Relaxed point defects in RbErZnSe3 (Cmcm)

Each is one defect in a periodic cell, named by the atoms that it adds and removes. Nearby atoms may have rearranged, and its site needn't be the most stable one. Unless it was free, the lattice is the bulk crystal's, which may come from another functional.

Mg in place of one Er atom (Er15MgRb16Se48Zn16, charge -1), relaxed in r2SCAN+rVV10:
96
Lattice="8.1623 0 -10.7698 -8.1623 0 -10.7698 0 15.0178 0" pbc="T T T"
Se -0.002 9.37 -20.919
Zn -2.011 0.624 -18.868
Zn 2.007 0.624 -18.869
Rb -0.001 3.817 -18.876
Se -0.001 14.149 -18.869
Zn -0.001 8.125 -18.847
Se -2.034 1.866 -16.767
Se 2.033 1.867 -16.766
Se 0.001 9.376 -16.777
Er -2.042 7.51 -16.155
Er 2.041 7.51 -16.155
Er -0.001 14.992 -16.199
Se -4.084 5.642 -15.533
Se -0.002 5.645 -15.532
Se 4.08 5.642 -15.533
Se -2.05 13.139 -15.527
Se 2.045 13.139 -15.528
Se -4.081 0.876 -13.466
Se -0.001 0.873 -13.469
Se 4.08 0.877 -13.466
Rb -2.041 3.622 -13.465
Rb 2.04 3.622 -13.466
Zn -4.083 6.894 -13.464
Zn 0 6.899 -13.463
Zn 4.082 6.894 -13.464
Se -2.045 8.406 -13.462
Se 2.043 8.405 -13.462
Zn -2.045 14.396 -13.455
Zn 2.044 14.397 -13.456
Rb -6.132 3.609 -13.435
Rb 6.132 3.609 -13.436
Rb -4.105 11.203 -13.425
Rb 0 11.191 -13.45
Rb 4.104 11.204 -13.427
Se -4.081 5.644 -11.393
Se 0.001 5.646 -11.394
Se 4.082 5.644 -11.394
Se -2.049 13.15 -11.379
Se -6.174 13.173 -11.374
Se 2.049 13.151 -11.38
Se 6.173 13.172 -11.373
Er -4.156 0.001 -10.77
Er -0.001 0 -10.771
Er 4.154 -0.001 -10.771
Er -6.123 7.509 -10.77
Er -2.043 7.509 -10.77
Er 2.042 7.509 -10.77
Er 6.122 7.509 -10.77
Mg 8.16 15.014 -10.77
Se -6.175 1.845 -10.168
Se 6.172 1.843 -10.168
Se -2.051 1.867 -10.162
Se 2.047 1.867 -10.163
Se -4.084 9.373 -10.147
Se -0.002 9.372 -10.146
Se 4.08 9.373 -10.147
Zn -2.046 0.62 -8.086
Zn 2.043 0.621 -8.086
Rb -4.106 3.813 -8.115
Rb -0.002 3.826 -8.091
Rb 4.103 3.814 -8.116
Se -6.123 6.616 -8.078
Se -2.044 6.612 -8.078
Se 2.043 6.611 -8.078
Se 6.123 6.616 -8.078
Zn -4.083 8.123 -8.076
Zn -0.001 8.118 -8.077
Zn 4.082 8.123 -8.076
Rb -6.134 11.408 -8.105
Rb -2.042 11.395 -8.074
Rb 2.04 11.395 -8.075
Rb 6.13 11.408 -8.105
Se -4.081 14.14 -8.075
Se -0.001 14.144 -8.073
Se 4.079 14.141 -8.076
Se -2.047 1.878 -6.014
Se 2.048 1.878 -6.014
Se -4.081 9.375 -6.007
Se 0.001 9.372 -6.009
Se 4.083 9.376 -6.008
Er -4.082 0 -5.386
Er 4.08 -0.001 -5.386
Er -2.042 7.507 -5.385
Er 2.041 7.507 -5.385
Er -0.001 0.025 -5.342
Se -0.002 5.641 -4.763
Se -2.035 13.151 -4.775
Se 2.032 13.151 -4.775
Se -0.001 0.868 -2.672
Zn 0 6.893 -2.694
Se -2.04 8.401 -2.693
Se 2.039 8.401 -2.693
Rb -0.001 11.2 -2.666
Zn -2.009 14.393 -2.673
Zn 2.008 14.393 -2.673
Se 0.001 5.647 -0.621

Bi in place of one Se atom (BiEr8Rb8Se23Zn8, charge -1), loosely relaxed in r2SCAN+rVV10:
48
Lattice="6.1218 -7.5089 0 10.2029 7.5089 0 -2.0406 -7.5089 10.7698" pbc="T T T"
Er 4.082 0.007 0.006
Er 8.184 0.02 0.008
Er 16.298 0.013 0.004
Se 4.111 -5.595 0.618
Se 8.147 -5.646 0.62
Se 6.12 1.874 0.637
Se 10.205 1.9 0.604
Se 6.13 -8.399 2.687
Zn 3.995 -6.933 2.695
Zn 8.13 -6.93 2.687
Rb 10.056 -3.788 2.694
Rb 2.043 -3.661 2.694
Rb 6.114 -3.643 2.692
Bi 12.256 -1.235 2.689
Se 4.072 -0.891 2.691
Se 8.15 -0.867 2.695
Zn 6.122 0.59 2.697
Zn 10.308 0.566 2.691
Rb 8.302 3.701 2.699
Se 8.14 -5.651 4.757
Se 4.104 -5.595 4.766
Se 12.234 -5.633 4.754
Se 10.2 1.895 4.784
Er 2.048 -7.469 5.395
Er 6.095 -7.5 5.374
Er 4.082 0.005 5.375
Er 8.183 0.022 5.378
Se 2.038 -1.856 5.988
Se 6.137 -1.856 5.983
Se 4.101 -9.353 6.082
Se 10.195 -1.84 6.075
Zn 8.157 -8.085 8.045
Se 10.204 -6.588 8.027
Zn 6.136 -0.576 8.038
Rb 6.13 -11.349 8.066
Zn 4.096 -8.074 8.114
Se 2.044 -6.584 8.123
Se 6.125 -6.577 8.076
Rb 4.082 -3.828 8.058
Rb 8.169 -3.84 8.087
Rb 12.244 -3.829 8.094
Zn 10.194 -0.569 8.111
Se 8.16 0.933 8.076
Se 8.146 -9.352 10.081
Se 6.131 -1.845 10.077
Se -0.008 -9.363 10.164
Se 4.09 -9.364 10.165
Er 10.214 -7.466 10.757

Bi in place of one Se atom (BiEr8Rb8Se23Zn8, charge +1, atomic moments summing to 1.4 μB), loosely relaxed in r2SCAN+rVV10:
48
Lattice="6.1218 -7.5089 0 10.2029 7.5089 0 -2.0406 -7.5089 10.7698" pbc="T T T"
Er 4.094 -0.019 0.017
Er 8.161 0.014 0.021
Er 12.248 -0.033 0.009
Se 8.176 -5.675 0.584
Se 14.269 1.826 0.602
Se 10.22 1.86 0.64
Se 6.119 1.869 0.65
Rb 6.106 -3.666 2.313
Rb 8.174 3.873 2.649
Se 6.12 -8.401 2.703
Zn 4.079 -6.895 2.696
Zn 8.125 -6.884 2.672
Rb 2.084 -3.628 2.665
Rb 10.186 -3.622 2.654
Se 12.247 -0.898 2.71
Zn 6.118 0.646 2.73
Zn 10.234 0.619 2.703
Se 4.081 -0.835 2.77
Se 8.155 -0.847 2.759
Se 8.054 -5.532 4.705
Se 4.079 -5.638 4.766
Se 12.248 -5.604 4.805
Se 10.286 1.946 4.751
Er 2.069 -7.53 5.4
Er 6.095 -7.511 5.392
Er 10.05 -7.249 5.393
Er 8.306 0.207 5.392
Bi 6.082 -2.336 5.739
Se 4.097 -9.391 6.015
Se 2.128 -1.816 6.015
Se 10.134 -1.846 6.013
Zn 6.125 -0.676 7.938
Rb 6.138 -11.37 8.07
Zn 4.092 -8.12 8.082
Zn 8.168 -8.111 8.104
Se 2.031 -6.659 8.088
Se 6.122 -6.614 8.087
Se 10.228 -6.627 8.098
Rb 12.254 -3.85 8.091
Zn 10.192 -0.632 8.105
Se 8.153 0.876 8.088
Rb 3.981 -3.94 8.329
Rb 8.239 -3.924 8.311
Se 4.096 -9.375 10.147
Se 6.114 -1.883 10.079
Se 0.019 -9.392 10.179
Se 8.133 -9.373 10.172
Er 8.15 -0.036 10.765

Bi in place of one Se atom (BiEr8Rb8Se23Zn8, charge +3), relaxed in r2SCAN+rVV10:
48
Lattice="6.1218 -7.5089 0 10.2029 7.5089 0 -2.0406 -7.5089 10.7698" pbc="T T T"
Er 10.215 7.401 0.002
Er 12.254 -0.051 0.063
Er 8.189 -0.043 0.055
Se 8.255 -5.803 0.626
Se 10.218 1.816 0.644
Se 14.315 1.765 0.603
Se 6.116 1.778 0.677
Rb 6.151 -3.69 2.187
Rb 2.1 -3.658 2.569
Rb 10.202 -3.617 2.561
Rb 8.228 3.863 2.589
Zn 4.08 -6.932 2.695
Se 12.271 -0.954 2.711
Zn 10.255 0.58 2.707
Se 6.15 -8.431 2.751
Zn 8.033 -6.844 2.762
Se 8.138 -0.891 2.827
Zn 6.222 0.702 2.804
Se 4.195 -0.79 3.079
Se 7.903 -5.346 4.682
Se 10.355 1.929 4.737
Se 4.006 -5.685 4.775
Se 12.363 -5.429 4.812
Er 6.009 -7.406 5.368
Bi 5.057 -2.188 5.38
Er 12.249 -0.144 5.396
Er 8.37 0.265 5.38
Er 10.055 -6.724 5.484
Se 4.19 -9.413 5.994
Se 10.082 -1.892 6.002
Se 2.423 -1.787 6.051
Zn 6.012 -0.5 7.9
Rb 6.196 -11.428 8.05
Zn 4.15 -8.176 8.068
Se 2.039 -6.753 8.089
Se 6.194 -6.689 8.077
Rb 12.329 -3.829 8.1
Zn 10.179 -0.725 8.108
Se 8.143 0.818 8.076
Zn 8.277 -8.08 8.179
Se 10.204 -6.467 8.183
Rb 8.152 -3.857 8.238
Rb 3.996 -4.083 8.497
Se 6.082 -1.872 9.914
Se 4.149 -9.434 10.132
Se 0.038 -9.474 10.198
Se 8.17 -9.407 10.178
Er 2.097 -7.624 10.699

Bi in place of one Se atom (BiEr8Rb8Se23Zn8, charge +2, atomic moments summing to 0.7 μB), loosely relaxed in r2SCAN+rVV10:
48
Lattice="6.1218 -7.5089 0 10.2029 7.5089 0 -2.0406 -7.5089 10.7698" pbc="T T T"
Er 4.094 -0.052 0.018
Er 8.182 -0.03 0.036
Er 12.251 -0.01 0.023
Se 8.18 -5.679 0.553
Se 10.206 1.848 0.644
Se 14.291 1.823 0.603
Se 6.141 1.817 0.67
Rb 6.092 -3.634 2.306
Rb 2.084 -3.626 2.601
Rb 10.198 -3.616 2.564
Rb 8.212 3.889 2.602
Se 6.152 -8.385 2.724
Zn 4.067 -6.922 2.671
Zn 8.118 -6.828 2.669
Se 12.248 -0.922 2.697
Zn 10.236 0.605 2.704
Se 8.143 -0.88 2.795
Se 4.081 -0.759 2.841
Zn 6.152 0.651 2.761
Se 4.003 -5.666 4.746
Se 7.972 -5.427 4.689
Se 12.335 -5.485 4.776
Se 10.314 1.924 4.755
Er 5.996 -7.387 5.333
Er 10.101 -6.929 5.377
Er 12.243 -0.117 5.4
Er 8.325 0.23 5.372
Bi 5.377 -2.384 5.805
Se 4.182 -9.406 5.987
Se 2.622 -1.901 6.046
Se 10.076 -1.886 6.005
Zn 6.023 -0.615 7.926
Se 6.207 -6.718 8.046
Rb 6.166 -11.421 8.095
Zn 4.124 -8.174 8.076
Zn 8.305 -8.119 8.114
Se 2.039 -6.733 8.078
Se 10.215 -6.508 8.121
Rb 12.294 -3.827 8.109
Zn 10.179 -0.687 8.109
Se 8.118 0.818 8.063
Rb 8.158 -3.874 8.276
Rb 4.006 -4.085 8.563
Se 6.097 -1.856 10.05
Se 0.012 -9.424 10.195
Se 4.112 -9.4 10.153
Se 8.168 -9.384 10.164
Er 8.159 -0.045 10.756

Bi in place of one Se atom (BiEr8Rb8Se23Zn8, atomic moments summing to 0.7 μB), loosely relaxed in r2SCAN+rVV10:
48
Lattice="6.1218 -7.5089 0 10.2029 7.5089 0 -2.0406 -7.5089 10.7698" pbc="T T T"
Se 8.175 -5.644 0.585
Se 6.12 1.865 0.625
Se 10.22 1.869 0.621
Se 14.269 1.859 0.61
Rb 6.121 -3.663 2.431
Se 6.129 -8.399 2.682
Zn 4.073 -6.909 2.684
Zn 8.16 -6.895 2.664
Rb 2.062 -3.643 2.699
Rb 10.181 -3.64 2.68
Se 4.078 -0.873 2.684
Se 8.172 -0.858 2.68
Se 12.233 -0.897 2.691
Zn 6.118 0.607 2.698
Zn 10.207 0.612 2.684
Rb 8.168 3.87 2.65
Se 4.074 -5.659 4.747
Se 8.15 -5.63 4.727
Se 12.233 -5.583 4.736
Se 10.221 1.89 4.747
Er 6.119 -7.514 5.366
Er 10.191 -7.42 5.372
Er 12.24 -0.02 5.374
Er 8.159 0.095 5.37
Bi 6.135 -2.364 5.886
Se 4.084 -9.391 5.995
Se 2.109 -1.86 6.003
Se 10.128 -1.866 6.005
Rb 6.126 -11.378 8.049
Zn 6.117 -0.743 8.003
Zn 4.085 -8.126 8.06
Zn 8.176 -8.123 8.075
Se 2.024 -6.654 8.06
Se 10.227 -6.651 8.075
Se 6.125 -6.637 8.06
Rb 12.23 -3.861 8.051
Zn 10.17 -0.62 8.079
Se 8.14 0.879 8.079
Rb 4.029 -3.938 8.302
Rb 8.221 -3.945 8.334
Se 4.083 -9.381 10.126
Se 0.007 -9.379 10.156
Se 8.144 -9.378 10.15
Se 6.122 -1.87 10.192
Er 2.041 -7.517 10.762
Er 6.125 -7.503 10.762
Er 10.215 -7.528 10.759
Er 8.15 -0.003 10.752

Sb in place of one Se atom (Er8Rb8SbSe23Zn8, charge +1), loosely relaxed in r2SCAN+rVV10:
48
Lattice="6.1218 -7.5089 0 10.2029 7.5089 0 -2.0406 -7.5089 10.7698" pbc="T T T"
Er 6.107 -7.476 0.01
Er 8.166 -0.014 0.003
Er 12.27 -0.027 0.008
Se 8.192 -5.652 0.601
Se 10.234 1.843 0.649
Se 6.107 1.872 0.555
Se 14.268 1.881 0.637
Rb 6.168 -3.635 2.504
Rb 2.079 -3.611 2.638
Rb 10.137 -3.586 2.579
Rb 8.174 3.891 2.569
Se 6.139 -8.395 2.696
Zn 4.114 -6.888 2.687
Zn 8.181 -6.902 2.671
Se 4.121 -0.88 2.709
Se 8.156 -0.756 2.724
Zn 10.23 0.626 2.71
Zn 6.093 0.682 2.659
Se 12.247 -0.881 2.75
Se 8.167 -5.658 4.744
Se 12.142 -5.463 4.695
Se 4.181 -5.6 4.758
Se 10.307 1.958 4.757
Er 2.211 -7.342 5.326
Er 8.12 0.419 5.335
Er 6.183 -7.579 5.383
Er 10.187 -7.39 5.355
Se 4.038 -9.388 5.965
Sb 6.633 -2.234 5.976
Se 2.192 -1.892 5.993
Se 9.379 -2.01 6.073
Se 1.922 -6.785 8.019
Rb 6.165 -11.361 8.099
Zn 4.074 -8.184 8.067
Zn 8.212 -8.172 8.085
Se 6.129 -6.707 8.058
Se 10.266 -6.701 8.068
Rb 12.144 -3.803 8.084
Zn 6.204 -0.709 8.054
Zn 9.966 -0.648 8.068
Se 8.104 1.007 8.121
Rb 4.088 -3.951 8.208
Rb 8.183 -4.068 8.545
Se 4.081 -9.405 10.148
Se -0.033 -9.361 10.162
Se 8.172 -9.393 10.172
Se 6.138 -1.859 10.22
Er 2.039 -7.536 10.764

Sb in place of one Se atom (Er8Rb8SbSe23Zn8, charge +3), loosely relaxed in r2SCAN+rVV10:
48
Lattice="6.1218 -7.5089 0 10.2029 7.5089 0 -2.0406 -7.5089 10.7698" pbc="T T T"
Er 4.101 -0.118 0.04
Er 8.143 -0.076 0.036
Se 14.287 1.798 0.536
Se 8.209 -5.688 0.564
Se 10.14 1.868 0.606
Se 6.119 1.758 0.749
Rb 6.084 -3.661 2.433
Rb 2.048 -3.629 2.523
Zn 4.035 -6.897 2.636
Rb 10.191 -3.642 2.619
Se 12.246 -0.917 2.623
Se 6.106 -8.38 2.67
Zn 8.139 -6.884 2.664
Zn 10.217 0.599 2.66
Rb 8.178 3.856 2.704
Se 8.161 -0.912 2.792
Zn 6.142 0.561 2.806
Se 4.076 -0.86 2.852
Se 3.953 -5.594 4.696
Se 8.007 -5.527 4.698
Se 10.325 1.925 4.703
Se 12.314 -5.546 4.812
Er 5.907 -7.301 5.283
Er 8.349 0.234 5.343
Er 10.115 -7.049 5.354
Er 12.222 -0.114 5.361
Se 4.171 -9.392 5.925
Se 10.043 -1.892 5.987
Se 2.961 -2.048 6.267
Sb 5.56 -2.206 6.678
Zn 12.241 -7.383 7.901
Rb 6.285 -11.308 8.003
Se 6.21 -6.782 8.017
Zn 4.119 -8.228 8.058
Zn 8.32 -8.116 8.136
Se 2.012 -6.821 8.065
Se 10.107 -6.328 8.091
Rb 12.278 -3.745 8.058
Zn 10.17 -0.721 8.086
Se 8.301 1.051 8.051
Rb 8.157 -3.898 8.266
Rb 3.876 -4.308 8.681
Se 5.934 -1.794 9.439
Se 4.107 -9.458 10.145
Se 8.182 -9.374 10.189
Se 10.141 -1.919 10.183
Er -1.966 -7.457 10.73
Er 10.118 -7.434 10.756

Sb in place of one Se atom (Er8Rb8SbSe23Zn8, charge +2, atomic moments summing to 0.5 μB), loosely relaxed in r2SCAN+rVV10:
48
Lattice="6.1218 -7.5089 0 10.2029 7.5089 0 -2.0406 -7.5089 10.7698" pbc="T T T"
Er 6.109 -7.499 0.014
Er 12.25 -0.05 0.011
Er 4.083 -0.042 0.007
Er 8.15 -0.036 0.02
Se 8.189 -5.675 0.587
Se 14.256 1.846 0.61
Se 6.109 1.857 0.57
Se 10.214 1.802 0.687
Rb 6.141 -3.657 2.414
Rb 2.093 -3.611 2.609
Rb 10.139 -3.598 2.555
Rb 8.175 3.885 2.556
Se 6.129 -8.411 2.687
Zn 4.117 -6.89 2.676
Zn 8.159 -6.913 2.658
Zn 10.24 0.599 2.749
Zn 6.091 0.695 2.681
Se 4.125 -0.867 2.76
Se 12.257 -0.898 2.756
Se 8.127 -0.776 2.816
Se 4.2 -5.587 4.741
Se 8.092 -5.611 4.705
Se 12.15 -5.473 4.731
Se 10.351 1.996 4.757
Er 2.253 -7.33 5.326
Er 10.076 -7.286 5.348
Er 6.165 -7.593 5.389
Er 8.203 0.513 5.366
Se 4.043 -9.392 5.97
Sb 6.744 -2.302 5.955
Se 2.195 -1.868 5.996
Se 9.387 -2.025 6.09
Se 1.926 -6.802 8.022
Zn 6.209 -0.574 7.969
Rb 6.182 -11.346 8.099
Zn 4.077 -8.196 8.077
Zn 8.197 -8.175 8.097
Se 6.121 -6.705 8.075
Se 10.254 -6.68 8.061
Rb 12.161 -3.799 8.1
Zn 9.984 -0.632 8.097
Se 8.135 1.033 8.118
Rb 4.009 -3.98 8.224
Rb 8.203 -4.102 8.606
Se 6.133 -1.861 10.05
Se -0.031 -9.377 10.163
Se 4.08 -9.418 10.158
Se 8.16 -9.402 10.181

Sb in place of one Se atom (Er8Rb8SbSe23Zn8, charge -1), loosely relaxed in r2SCAN+rVV10:
48
Lattice="6.1218 -7.5089 0 10.2029 7.5089 0 -2.0406 -7.5089 10.7698" pbc="T T T"
Er 4.08 0.022 -0.001
Se 8.169 -5.615 0.609
Se 6.124 1.882 0.65
Se 10.219 1.893 0.627
Se 14.279 1.89 0.625
Rb 6.126 -3.646 2.604
Se 6.12 -8.39 2.682
Zn 4.073 -6.903 2.686
Zn 8.166 -6.893 2.677
Rb 2.051 -3.634 2.74
Se 4.068 -0.878 2.655
Se 8.184 -0.869 2.664
Se 12.238 -0.888 2.68
Zn 6.12 0.59 2.719
Zn 10.203 0.617 2.688
Rb 8.161 3.867 2.704
Rb 10.187 -3.646 2.752
Se 8.167 -5.653 4.74
Se 4.071 -5.638 4.74
Se 12.242 -5.634 4.761
Se 10.198 1.87 4.753
Er 2.037 -7.49 5.372
Er 6.133 -7.475 5.372
Er 4.108 -0.048 5.408
Er 8.134 -0.05 5.411
Sb 6.131 -2.17 5.89
Se 4.089 -9.362 6.002
Se 8.113 -9.375 6.021
Se 10.261 -1.867 6.023
Zn 6.129 -0.728 7.99
Rb 6.117 -11.357 8.062
Zn 4.089 -8.096 8.06
Zn 8.164 -8.102 8.07
Se 2.044 -6.604 8.07
Se 6.118 -6.596 8.075
Se 10.201 -6.62 8.083
Rb 12.251 -3.864 8.058
Zn 10.204 -0.591 8.071
Se 8.175 0.904 8.086
Rb 4.031 -3.875 8.2
Rb 8.225 -3.887 8.191
Se 0.01 -9.358 10.147
Se 4.082 -9.355 10.129
Se 8.149 -9.355 10.152
Se 6.124 -1.845 10.193
Er 10.218 -7.496 10.748
Er 14.275 -7.491 10.748
Er 6.128 -7.48 10.768

Sb in place of one Se atom (Er8Rb8SbSe23Zn8, atomic moments summing to 0.6 μB), loosely relaxed in r2SCAN+rVV10:
48
Lattice="6.1218 -7.5089 0 10.2029 7.5089 0 -2.0406 -7.5089 10.7698" pbc="T T T"
Er 4.083 0.006 0.001
Se 8.173 -5.633 0.604
Se 6.121 1.88 0.626
Se 10.221 1.881 0.623
Se 14.275 1.875 0.625
Rb 6.126 -3.66 2.516
Se 6.128 -8.392 2.693
Zn 4.075 -6.899 2.694
Zn 8.16 -6.888 2.679
Rb 2.065 -3.632 2.699
Rb 10.18 -3.628 2.688
Se 4.081 -0.865 2.695
Se 12.237 -0.888 2.695
Se 8.175 -0.847 2.684
Zn 6.122 0.62 2.697
Zn 10.213 0.623 2.685
Rb 8.167 3.88 2.654
Se 8.151 -5.62 4.742
Se 12.233 -5.574 4.739
Se 10.227 1.91 4.744
Se 4.072 -5.655 4.762
Er 6.122 -7.511 5.378
Er 10.189 -7.411 5.376
Er 12.236 -0.005 5.381
Er 8.166 0.112 5.37
Sb 6.143 -2.243 5.926
Se 4.08 -9.381 6.002
Se 2.114 -1.855 6.009
Se 10.124 -1.849 6.02
Zn 6.118 -0.715 8.014
Rb 6.127 -11.363 8.067
Zn 4.084 -8.121 8.072
Zn 8.177 -8.118 8.081
Se 2.027 -6.64 8.069
Se 6.125 -6.63 8.068
Se 10.226 -6.638 8.079
Rb 12.229 -3.845 8.068
Zn 10.166 -0.597 8.089
Se 8.138 0.9 8.085
Rb 4.036 -3.92 8.26
Rb 8.21 -3.927 8.299
Se 4.083 -9.372 10.143
Se 0.003 -9.364 10.161
Se 8.152 -9.365 10.157
Se 6.124 -1.857 10.189
Er 6.125 -7.493 10.768
Er 10.218 -7.511 10.767
Er 14.273 -7.496 10.762

Ba in place of one Er atom (BaEr7Rb8Se24Zn8, charge +1), loosely relaxed in r2SCAN+rVV10:
48
Lattice="6.1218 -7.5089 0 10.2029 7.5089 0 -2.0406 -7.5089 10.7698" pbc="T T T"
Er 8.15 0.137 0.038
Ba 10.268 6.705 0.033
Se 5.968 1.865 0.569
Se 10.309 1.917 0.603
Se 4.886 -5.404 0.794
Se 7.323 -5.38 0.841
Se 3.896 -0.693 2.638
Se 12.374 -0.715 2.632
Rb 10.165 -3.566 2.701
Se 8.17 -0.783 2.665
Zn 6.057 0.665 2.661
Zn 10.237 0.705 2.695
Rb 8.097 3.847 2.696
Zn 4.304 -6.852 2.751
Zn 7.903 -6.808 2.79
Rb 2.137 -3.661 2.764
Se 6.123 -8.512 3.045
Rb 6.049 -3.335 3.134
Se 12.229 -5.603 4.721
Se 4.076 -5.587 4.805
Se 8.14 -5.53 4.823
Se 10.218 1.928 4.771
Er 2.049 -7.473 5.386
Er 10.17 -7.409 5.406
Er 8.178 0.032 5.371
Er 6.121 -7.404 5.537
Se 10.25 -1.877 5.844
Se 4.098 -9.305 6.038
Se 8.168 -9.286 6.039
Se 6.064 -1.772 5.976
Rb 12.447 -4.013 7.749
Rb 3.925 -3.919 7.833
Rb 6.103 -11.425 7.939
Rb 8.163 -3.817 7.898
Zn 10.295 -0.786 8.002
Se 8.224 0.705 8.047
Zn 4.119 -8.091 8.099
Zn 8.133 -8.064 8.095
Se 2.01 -6.663 8.13
Se 10.201 -6.564 8.142
Zn 6.066 -0.63 8.09
Se 6.115 -6.516 8.162
Se 10.693 -2.298 9.884
Se 5.681 -2.179 9.94
Se 4.258 -9.428 10.129
Se 8.003 -9.401 10.128
Er 2.223 -7.821 10.668
Er 10.027 -7.739 10.682

Ba in place of one Er atom (BaEr15Rb16Se48Zn16, charge -1), relaxed in r2SCAN+rVV10:
96
Lattice="8.1623 0 -10.7698 -8.1623 0 -10.7698 0 15.0178 0" pbc="T T T"
Se 0 9.375 -20.917
Rb 0.002 3.828 -18.869
Rb 2.017 11.398 -18.855
Zn 2.052 0.648 -18.799
Zn -2.06 0.674 -18.804
Zn -0.003 8.125 -18.848
Se -0.006 14.152 -18.631
Se -0.009 9.372 -16.776
Se -2.067 1.919 -16.715
Se 2.065 1.912 -16.72
Er -2.042 7.496 -16.162
Er 2.032 7.498 -16.162
Er 0 0.081 -16.074
Se -4.093 5.646 -15.525
Se -0.004 5.628 -15.537
Se 4.09 5.647 -15.532
Se -2.021 13.182 -15.511
Se 2.022 13.185 -15.509
Rb -4.011 11.129 -13.58
Rb 4.01 11.135 -13.578
Se -4.089 0.897 -13.468
Se 4.089 0.911 -13.474
Zn -4.087 6.897 -13.455
Zn -0.002 6.879 -13.465
Zn 4.09 6.894 -13.46
Se -2.031 8.386 -13.469
Se 2.03 8.383 -13.468
Rb 0.002 11.18 -13.463
Se -0.003 0.938 -13.411
Rb -6.136 3.623 -13.429
Rb -2.059 3.65 -13.439
Rb 2.049 3.651 -13.445
Zn -2.047 14.429 -13.441
Zn 2.048 14.444 -13.444
Se -5.872 13.004 -11.521
Se 5.862 13.013 -11.529
Se -4.086 5.648 -11.388
Se -0.004 5.642 -11.386
Se 4.088 5.64 -11.395
Se -2.006 13.142 -11.396
Se 2.008 13.152 -11.401
Er -0.001 0.001 -10.771
Er 4.055 0.007 -10.775
Er -6.125 7.512 -10.775
Er -2.044 7.513 -10.774
Er 2.043 7.504 -10.774
Er 6.123 7.507 -10.773
Er -4.056 15.012 -10.768
Ba 8.158 15.009 -10.773
Se -4.088 9.378 -10.153
Se 0.003 9.376 -10.161
Se 4.084 9.37 -10.158
Se -2.012 1.868 -10.142
Se 2.006 1.877 -10.149
Se -5.872 2 -10.019
Se 5.877 2.014 -10.03
Zn -2.051 0.575 -8.099
Zn 2.046 0.594 -8.101
Rb -0.003 3.839 -8.085
Se -6.128 6.613 -8.085
Se -2.031 6.635 -8.081
Se 2.03 6.632 -8.078
Se 6.124 6.609 -8.083
Zn -4.09 8.123 -8.089
Zn 0.001 8.138 -8.083
Zn 4.087 8.12 -8.092
Rb -2.049 11.369 -8.1
Rb 2.058 11.37 -8.106
Rb 6.134 11.397 -8.113
Se -4.093 14.11 -8.067
Se 0.002 14.083 -8.13
Se 4.09 14.127 -8.073
Rb -4.013 3.884 -7.974
Rb 4.012 3.89 -7.972
Se -2.026 1.835 -6.036
Se 2.022 1.841 -6.032
Se -4.092 9.371 -6.018
Se 0.003 9.389 -6.01
Se 4.092 9.373 -6.022
Er -0.001 14.944 -5.468
Er -4.083 0.002 -5.386
Er 4.082 0.003 -5.386
Er -2.033 7.52 -5.386
Er 2.042 7.523 -5.386
Se 0.008 5.647 -4.772
Se -2.068 13.111 -4.828
Se 2.068 13.107 -4.829
Se 0.002 0.869 -2.909
Rb -2.018 3.621 -2.691
Zn 0.003 6.893 -2.7
Se -2.036 8.405 -2.693
Se 2.038 8.409 -2.694
Rb -0.003 11.192 -2.686
Zn -2.058 14.371 -2.745
Zn 2.059 14.355 -2.741
Se -0.001 5.644 -0.63

As in place of one Se atom (AsEr8Rb8Se23Zn8, charge +1), relaxed in r2SCAN+rVV10:
48
Lattice="6.1218 -7.5089 0 10.2029 7.5089 0 -2.0406 -7.5089 10.7698" pbc="T T T"
Er 4.06 0.037 0.013
Er 8.176 0.028 0.018
Se 8.139 -5.594 0.593
Se 10.229 1.894 0.586
Se 14.291 1.865 0.588
Se 6.125 1.872 0.745
Zn 8.078 -6.834 2.647
Rb 2.047 -3.633 2.589
Rb 6.082 -3.57 2.564
Zn 10.275 0.636 2.638
Se 6.099 -8.382 2.688
Zn 4.087 -6.879 2.663
Rb 10.204 -3.665 2.677
Se 3.959 -0.863 2.685
Se 8.267 -0.889 2.682
Se 12.282 -0.891 2.68
Zn 6.12 0.437 2.679
Rb 8.201 3.862 2.652
Se 4.08 -5.585 4.732
Se 8.027 -5.552 4.731
Se 10.316 1.922 4.712
Se 6.124 1.18 5.023
Er 9.764 -7.551 5.403
Er 2.148 -7.494 5.375
Er 6.012 -7.499 5.389
Er 8.602 -0.07 5.409
As 6.118 -1.31 5.687
Se 4.077 -9.409 6.041
Se 7.997 -9.454 6.078
Se 10.39 -1.984 6.059
Zn 6.118 -0.563 7.99
Zn 4.077 -8.12 8.108
Zn 8.09 -8.123 8.134
Se 2.065 -6.607 8.078
Se 6.083 -6.594 8.085
Se 10.106 -6.612 8.065
Rb 4.047 -3.831 8.118
Rb 8.17 -3.83 8.106
Zn 10.293 -0.653 8.121
Se 8.276 0.865 8.063
Rb 6.094 -11.375 8.212
Rb 12.293 -3.927 8.249
Se 6.12 -1.851 10.046
Se 0.018 -9.389 10.179
Se 8.143 -9.378 10.186
Se 4.072 -9.337 10.195
Er 10.207 -7.508 10.733
Er 8.166 -0.005 10.738
